Relaxed structures: P63/mmc Zr2InN(0001) on I41/amd Sn(101)

4 cells of Zr2InN(0001) on 2 of Sn(101), with [1-100] along [010]; the film is strained by +2.6% and +1.2% in the plane and −1.6% along its normal. The learned potential PET-MAD placed the film on the substrate, for up to three pairs of terminations. DFT then relaxed up to 6 Å on each side of the interface, with the rest of the substrate held and the rest of the film rigid, and the same atoms of each slab alone.

The interface (8 In, 8 N, 20 Sn and 16 Zr atoms), relaxed in r2SCAN+rVV10:
52
Lattice="-3.8503 4.3863 0 -4.997 -4.3863 0 0 0 40.32" pbc="T T F"
Sn -4.888 -0.413 7.112
Sn -4.315 3.974 7.112
Sn -7.129 1.502 7.718
Sn -2.705 1.502 7.718
Sn -6.003 -1.388 9.78
Sn -5.43 2.998 9.78
Sn -8.206 0.562 10.445
Sn -3.782 0.562 10.445
Sn -2.704 -2.373 12.574
Sn -2.13 2.013 12.574
Sn -4.915 -0.432 13.273
Sn -0.492 -0.432 13.273
Sn -3.268 0.998 15.7
Sn -8.187 0.573 15.803
Sn -5.921 2.555 15.794
Sn -5.966 -1.363 15.881
Sn -5.441 -0.929 18.699
Sn -8.706 0.08 18.669
Sn -2.961 1.243 18.654
Sn -6.189 2.289 18.69
Zr -6.087 -2.819 21.045
Zr -6.763 0.478 21.049
Zr -3.587 -0.619 21.055
Zr -4.255 2.672 21.054
N -4.196 -2.449 22.296
N -7.362 -1.351 22.296
N -1.694 -0.255 22.3
N -4.87 0.841 22.3
Zr -5.474 -0.989 23.514
Zr -8.65 0.107 23.515
Zr -2.974 1.207 23.515
Zr -6.152 2.299 23.513
In -6.075 -2.824 25.956
In -3.577 -0.631 25.956
In -6.751 0.466 25.956
In -4.253 2.659 25.956
Zr -5.473 -0.99 28.393
Zr -8.648 0.106 28.393
Zr -2.975 1.203 28.393
Zr -6.149 2.3 28.393
N -4.189 -2.453 29.631
N -7.364 -1.356 29.631
N -1.691 -0.259 29.631
N -4.865 0.837 29.631
Zr -6.082 -2.82 30.828
Zr -3.584 -0.626 30.828
Zr -6.758 0.47 30.828
Zr -4.26 2.663 30.828
In -5.469 -0.998 33.296
In -8.643 0.099 33.296
In -2.97 1.196 33.296
In -6.145 2.292 33.296

The slab of I41/amd Sn(101) alone (20 Sn atoms), relaxed in r2SCAN+rVV10:
20
Lattice="-3.8503 4.3863 0 -4.997 -4.3863 0 0 0 25.6" pbc="T T F"
Sn -4.888 -0.413 7.019
Sn -4.315 3.974 7.019
Sn -7.129 1.502 7.624
Sn -2.705 1.502 7.624
Sn -6.003 -1.388 9.687
Sn -5.43 2.998 9.687
Sn -8.206 0.562 10.352
Sn -3.782 0.562 10.352
Sn -2.704 -2.373 12.481
Sn -2.13 2.013 12.481
Sn -4.915 -0.432 13.18
Sn -0.492 -0.432 13.18
Sn -7.746 0.965 15.395
Sn -3.322 0.964 15.393
Sn -6.051 -1.43 15.889
Sn -5.476 2.957 15.89
Sn -4.542 -0.108 18.095
Sn -3.969 4.279 18.098
Sn -6.767 1.821 18.41
Sn -2.346 1.821 18.409

The strained slab of P63/mmc Zr2InN(0001) alone (8 In, 8 N and 16 Zr atoms), relaxed in r2SCAN+rVV10:
32
Lattice="-3.8503 4.3863 0 -4.997 -4.3863 0 0 0 25.6" pbc="T T F"
Zr -6.091 -2.807 6.714
Zr -3.592 -0.614 6.714
Zr -6.767 0.482 6.714
Zr -4.268 2.676 6.714
N -4.2 -2.441 7.93
N -7.375 -1.344 7.93
N -1.702 -0.248 7.93
N -4.876 0.849 7.93
Zr -5.482 -0.981 9.121
Zr -8.657 0.116 9.121
Zr -2.984 1.212 9.121
Zr -6.158 2.309 9.121
In -6.087 -2.811 11.572
In -3.588 -0.618 11.572
In -6.763 0.478 11.572
In -4.264 2.672 11.572
Zr -5.485 -0.978 14.01
Zr -8.66 0.119 14.01
Zr -2.987 1.216 14.01
Zr -6.161 2.312 14.01
N -4.201 -2.44 15.248
N -7.375 -1.343 15.248
N -1.703 -0.247 15.248
N -4.877 0.85 15.248
Zr -6.094 -2.807 16.445
Zr -3.595 -0.614 16.445
Zr -6.77 0.483 16.445
Zr -4.271 2.676 16.445
In -5.481 -0.985 18.912
In -8.655 0.111 18.912
In -2.982 1.208 18.912
In -6.157 2.305 18.912
